Relaxed point defects in CuGa35N36 (P3m1)

Each is one defect in a periodic cell, named by the atoms that it adds and removes. Nearby atoms may have rearranged, and its site needn't be the most stable one. Unless it was free, the lattice is the bulk crystal's, which may come from another functional.

One N vacancy (Cu2Ga70N71, net moment 1 μB), relaxed in r2SCAN:
143
Lattice="-4.7717 8.2718 -0.0199 -4.7701 8.2479 10.3576 4.7658 24.8119 -0.0566" pbc="T T T"
Ga -0.011 22.064 -0.051
Ga 0.011 27.585 -0.06
Cu -0.002 32.823 -0.06
Ga -3.165 5.51 0
Ga 0.004 5.532 -0.012
Ga -1.572 8.282 -0.006
Ga -0.022 11.04 -0.022
Ga -1.583 13.795 -0.02
Ga 1.571 13.798 -0.019
Ga -3.164 16.564 -0.028
Cu -0.007 16.603 0.011
Ga 3.157 16.56 -0.024
Ga 3.164 22.056 -0.039
Ga 1.563 24.822 -0.042
N -1.569 2.736 1.916
N -1.585 8.264 1.945
N -3.202 11.008 1.894
N -0.01 11.02 1.929
N -4.771 13.782 1.921
N -1.599 13.766 1.928
N -3.179 16.536 1.921
N -1.592 19.286 1.9
N 1.583 19.285 1.903
N -3.184 22.04 1.909
N -0.006 22.05 1.904
N -1.599 24.806 1.905
N 1.579 24.805 1.909
N 0.002 27.563 1.893
N -1.599 30.312 1.895
N -0.005 33.05 1.893
N -3.172 5.496 1.952
N -0.001 16.49 1.972
Ga -3.184 18.374 2.549
Ga -0.004 18.354 2.538
Ga -1.591 21.124 2.543
Ga 1.581 21.124 2.546
Ga -0.01 23.886 2.546
Ga -1.595 26.644 2.532
Ga 1.593 26.642 2.526
Ga -0.005 29.402 2.533
Ga -1.598 32.154 2.522
Ga -1.582 4.578 2.578
Ga -3.179 7.34 2.578
Ga -4.772 10.071 2.554
Ga -1.601 10.101 2.562
Ga -3.19 12.849 2.555
Ga -0.004 12.858 2.572
Ga -4.768 15.619 2.563
Ga -1.595 15.603 2.57
Ga -3.182 23.874 2.554
N -3.185 7.345 4.545
N -4.772 10.093 4.52
N -1.601 10.103 4.522
N -3.185 12.848 4.515
N -6.361 12.85 4.517
N -4.774 15.614 4.515
N -1.602 15.606 4.523
N -3.189 18.371 4.502
N -0.004 18.369 4.498
N -4.775 21.128 4.504
N -1.594 21.128 4.497
N -3.176 23.879 4.507
N -0.004 23.885 4.499
N -1.59 26.642 4.485
N 1.593 26.645 4.486
N -3.185 29.401 4.48
N -0.005 29.4 4.488
N -1.592 32.159 4.49
Ga -0.003 16.53 5.138
Ga -4.777 19.292 5.142
Ga -1.597 19.292 5.135
Ga -3.182 22.047 5.146
Ga -0.005 22.047 5.141
Ga -1.594 24.806 5.138
Ga 1.585 24.806 5.134
Ga -3.182 27.563 5.117
Ga -0.002 27.563 5.126
Ga -1.596 30.321 5.127
Ga -3.18 5.506 5.18
Ga -4.772 8.269 5.195
Ga -1.591 8.264 5.17
Ga -6.354 11.016 5.166
Ga -3.191 11.016 5.166
Ga -4.772 13.777 5.154
Ga -1.595 13.774 5.16
Ga -3.183 16.536 5.154
N -6.355 11.023 7.132
N -3.187 11.024 7.131
N -7.952 13.786 7.116
N -4.771 13.782 7.109
N -6.357 16.538 7.103
N -3.179 16.538 7.106
N -4.779 19.292 7.098
N -1.604 19.298 7.084
N -6.363 22.053 7.095
N -3.188 22.053 7.099
N -4.776 24.814 7.069
N -1.599 24.808 7.091
N -3.176 27.567 7.065
N 0.001 27.565 7.082
N -4.777 30.32 7.076
N -1.592 30.328 7.082
N -3.192 33.079 7.068
N -4.77 8.292 7.18
Ga -4.765 15.621 7.75
Ga -6.363 18.371 7.74
Ga -3.185 18.375 7.738
Ga -4.775 21.13 7.737
Ga -1.598 21.131 7.736
Ga -6.351 23.9 7.728
Ga -3.201 23.899 7.732
Ga -1.594 26.645 7.722
Ga -4.777 26.656 7.698
Ga -3.186 29.4 7.718
Ga -0.004 29.404 7.723
Ga -4.784 32.158 7.715
Ga -1.608 32.165 7.738
Ga -3.187 34.912 7.705
Ga -4.77 10.132 7.832
Ga -6.361 12.87 7.755
Ga -3.18 12.871 7.755
Ga -7.94 15.624 7.773
N -4.784 26.669 9.616
N -6.34 12.835 9.706
N -7.856 15.576 9.712
N -4.742 15.614 9.703
N -6.399 18.365 9.693
N -3.199 18.37 9.694
N -7.954 21.123 9.686
N -4.779 21.118 9.69
N -6.366 23.871 9.676
N -3.189 23.874 9.683
N -1.582 26.639 9.678
N -6.378 29.399 9.67
N -3.194 29.382 9.671
N -1.685 32.124 9.677
N -4.806 32.153 9.668
N -3.15 34.907 9.658
N -4.771 37.667 9.656
Ga -6.283 10.985 10.312
Ga -8.025 19.264 10.29
Ga -3.192 27.541 10.304
Ga -6.367 27.551 10.301
